Relaxed structures from a DFT study of the aqueous cleavage of the Si-Si bond of SiH2(SiH3)-SiH3 (a cluster model of silicon) by F⁻ with NH4⁺; 3 further explicit waters, its parts already together

They can include metastable forms and fragments. Learned potentials proposed many of the starting structures.

The reactants' complex (1 F, 18 H, 1 N, 3 O and 3 Si atoms, singlet), relaxed in B3LYP-D4 in a continuum of water:
26
pbc="F F F"
Si 1.831 1.304 -1.254
Si 1.759 1.195 1.09
Si -0.132 2.33 1.894
F -1.039 -1.663 0.835
N -2.142 -0.192 -1.004
O -0.718 -1.136 3.359
O 0.77 -2.377 -0.875
O -0.656 -1.534 -3.057
H 2.885 0.415 -1.811
H 0.524 0.915 -1.837
H 2.128 2.701 -1.671
H 2.984 1.841 1.639
H 1.745 -0.219 1.547
H -1.374 1.722 1.351
H -0.08 3.75 1.452
H -0.197 2.306 3.379
H -1.744 -0.752 -0.185
H -3.16 -0.296 -1.051
H -1.912 0.8 -0.897
H -1.705 -0.561 -1.876
H -0.815 -1.328 2.386
H 0.218 -0.921 3.475
H 0.893 -3.335 -0.813
H 0.102 -2.148 -0.167
H -0.095 -0.934 -3.57
H -0.068 -1.883 -2.339

The products' complex (1 F, 18 H, 1 N, 3 O and 3 Si atoms, singlet), relaxed in B3LYP-D4 in a continuum of water:
26
pbc="F F F"
Si -1.845 0.703 -0.152
Si -1.917 -1.64 -0.427
Si 1.57 3.172 -0.156
F -2.338 -1.677 1.409
N 1.939 -0.952 0.749
O -1.363 -1.668 -2.143
O 1.124 -0.67 -1.932
O -0.057 -1.309 2.716
H -3.055 1.229 0.546
H -1.724 1.464 -1.431
H -0.678 1.108 0.685
H -3.238 -2.277 -0.683
H -0.757 -2.497 -0.067
H 0.357 3.898 0.29
H 1.993 2.211 0.891
H 2.665 4.145 -0.398
H 1.578 -0.836 -0.231
H 1.157 -1.061 1.441
H 2.495 -0.128 1.001
H 2.542 -1.78 0.79
H 1.28 2.439 -1.412
H -1.927 -1.18 -2.762
H 1.089 0.27 -2.168
H 0.204 -1.017 -2.101
H -0.941 -1.44 2.292
H -0.151 -0.508 3.252

An intermediate (1 F, 18 H, 1 N, 3 O and 3 Si atoms, singlet), relaxed in B3LYP-D4 in a continuum of water:
26
pbc="F F F"
Si 1.763 0.443 1.164
Si -0.427 0.897 1.866
Si -0.383 -0.982 3.46
F -0.571 2.351 0.654
N -1.724 -0.978 -1.595
O 1.471 0.573 -2.794
O -0.867 1.693 -1.849
O 0.874 -1.976 -1.977
H 1.876 -0.979 0.724
H 2.321 1.28 0.063
H 2.689 0.589 2.326
H -1.591 0.292 1.153
H -0.659 1.891 2.954
H -1.643 -1.084 4.277
H -0.261 -2.347 2.84
H 0.704 -0.97 4.499
H -2.39 -1.327 -2.293
H -2.104 -1.136 -0.655
H -0.804 -1.473 -1.694
H -1.555 0.045 -1.732
H 0.668 1.049 -2.472
H 2.203 0.954 -2.285
H -1.32 2.396 -2.337
H -0.773 2.015 -0.911
H 1.307 -2.135 -1.124
H 1.195 -1.083 -2.262

An intermediate (1 F, 18 H, 1 N, 3 O and 3 Si atoms, singlet), relaxed in B3LYP-D4 in a continuum of water:
26
pbc="F F F"
Si -0.239 -1.785 -1.12
Si 0.606 -0.127 -2.549
Si 3.228 -0.211 0.47
F 1.6 -0.94 -3.606
N -1.478 0.019 2.541
O 0.554 1.515 1.302
O -3.214 0.276 0.336
O -0.973 1.249 -0.934
H 0.476 -3.07 -1.339
H -1.678 -2.01 -1.432
H -0.127 -1.414 0.309
H 1.505 0.887 -1.966
H -0.402 0.468 -3.456
H 4.226 -1.002 1.317
H 2.799 -1.368 -0.434
H 4.25 0.393 -0.493
H -0.663 0.583 2.2
H -1.177 -0.945 2.717
H -2.214 0.029 1.795
H -1.848 0.42 3.409
H 0.816 2.388 1.634
H 1.427 1.019 1.121
H -3.471 -0.558 -0.084
H -2.477 0.628 -0.222
H -0.412 1.454 -0.141
H -1.118 2.099 -1.376
